Crystal record: V3Re3Sb2 (R32)

This crystal was modelled from V3Mo3Sb2 (R32; itself a constructed crystal) by replacing Mo by Re.

r2SCAN: meta-GGA DFT (VASP), gave the structure
HSE06: hybrid DFT (VASP), at the r2SCAN geometry
PBEsol: plane-wave DFT (VASP), relaxed for itself
SevenNet-l3i5: machine-learned potential, relaxed for itself

Computing times, on virtual CPUs of a shared Intel Xeon server
Method | k-points | One run
r2SCAN (VASP) | 7×7×7 | not given
r2SCAN (GPAW) | 7×7×7 | 3.1 min on 8 CPUs
PBEsol (VASP) | 7×7×7 | not given
MGGAC (VASP) | 7×7×7 | not given
rSCAN (VASP) | 7×7×7 | not given
HSE06 (VASP) | 6×6×6 | not given
SevenNet-l3i5 | n/a | under 1 s on 1 CPU
PBEsol+DMFT (w2dynamics) | 8×8×8 | not given
One run is the wall time to compute the 8-atom cell from scratch, at fixed geometry with those k-points, plus any analysis of its bands, orbitals and charges, which differs between methods. HSE06 (VASP) takes its exact exchange from every second k-point along each axis. DMFT's k-points and times are for primitive cells, which can have fewer atoms, and one run covers its bands and all the iterations of its loop.

HSE06 tends to make a metal's bands too wide and its moments too large, so a GGA is often nearer to measurement. The density of states is a broadened average over interpolated bands, and can be 20% or more from the value at the Fermi level itself.

Property | r2SCAN | HSE06 | PBEsol | SevenNet-l3i5
Formation energy (eV/atom) | 0.060 | n/a | 0.071 | 0.050
Volume per atom (Å³) | 15.24 | n/a | 15.03 | 15.40
Density of states at E_F (states/eV per atom) | 0.70 | 0.43 | 0.78 | n/a

It has no band gap in r2SCAN, and the states at the Fermi level are mainly V d and Re d. It has none in HSE06 either. Dynamical mean-field theory (PBEsol+DMFT in w2dynamics; U = 4.9 eV and J = 0.64 eV on V d; a static U of 2 eV on Sb p) describes the paramagnet at 600 K. Such results depend on U and J, and some true Mott insulators stay metals. The paramagnet is a Fermi liquid. It has a mass enhancement of 1.2 and no large unscreened d moment.

At 0 K, SevenNet-l3i5 finds almost no stiffness against one strain. In r2SCAN it is unstable against its elements.

data_V3Re3Sb2
_symmetry_space_group_name_H-M 'R32'
_symmetry_Int_Tables_number 155
_cell_length_a 7.014
_cell_length_b 7.014
_cell_length_c 8.586
_cell_angle_alpha 90
_cell_angle_beta 90
_cell_angle_gamma 120
loop_
_atom_site_label
_atom_site_fract_x
_atom_site_fract_y
_atom_site_fract_z
V1 0 0.2512 0
Re1 0 0.7488 0.5
Sb1 0 0 0.2465